Relaxed structures: Fm-3m SrS(100) on I4/mmm Ba3In2O6(001)

1 cell of SrS(100) on 1 of Ba3In2O6(001), with [01-1] along [010]; the film is strained by −1.6% and −1.6% in the plane and +0.8% along its normal. The learned potential PET-MAD placed the film on the substrate, for up to three pairs of terminations. DFT then relaxed up to 6 Å on each side of the interface, with the rest of the substrate held and the rest of the film rigid, and the same atoms of each slab alone.

The interface (9 Ba, 6 In, 18 O, 6 S and 6 Sr atoms), relaxed in r2SCAN+rVV10:
45
Lattice="4.1927 0 0 0 4.1927 0 0 0 61.44" pbc="T T F"
O 2.092 2.101 6.811
Ba 0.002 4.19 7.132
In 2.096 2.098 8.87
O 2.096 0.001 9.27
O 4.192 2.096 9.267
Ba 4.192 4.191 11.079
O 2.096 0 12.892
O 0 2.096 12.892
In 2.096 2.096 13.286
Ba 0 0 15.03
O 2.096 2.096 15.368
O 0 0 17.576
Ba 2.096 2.096 17.914
In 0 0 19.658
O 2.096 0 20.052
O 0 2.096 20.052
Ba 2.096 2.096 21.858
O 2.096 0 23.665
O 0 2.096 23.665
In 0 0 24.059
Ba 2.096 2.096 25.803
O 0 0 26.141
O 2.096 2.096 28.349
Ba 0 0 28.687
In 2.096 2.096 30.431
O 2.096 0 30.825
O 0 2.096 30.825
Ba 0 0 32.632
O 2.096 0 34.435
O 0 2.097 34.435
In 2.096 2.097 34.847
Ba 4.191 0 36.526
O 2.098 2.096 36.921
Sr 2.097 2.097 39.453
S 0.001 0 39.556
S 2.097 2.097 42.521
Sr 0.001 0 42.556
S 0.001 0 45.56
Sr 2.097 2.097 45.56
Sr 0.001 0 48.595
S 2.097 2.097 48.595
S 0.005 0.005 51.614
Sr 2.101 2.1 51.63
Sr 0.006 0.004 54.589
S 2.102 2.101 54.632

The strained slab of Fm-3m SrS(100) alone (6 S and 6 Sr atoms), relaxed in r2SCAN+rVV10:
12
Lattice="4.1927 0 0 0 4.1927 0 0 0 28.8" pbc="T T F"
S 0.004 0.003 6.846
Sr 2.101 2.099 6.889
Sr 0.001 0.002 9.846
S 2.096 2.1 9.864
S 0 0 12.882
Sr 2.096 2.097 12.882
Sr 0 0 15.917
S 2.096 2.097 15.917
S 0.004 0.005 18.936
Sr 2.1 2.1 18.953
Sr 0.005 0.004 21.911
S 2.101 2.101 21.954
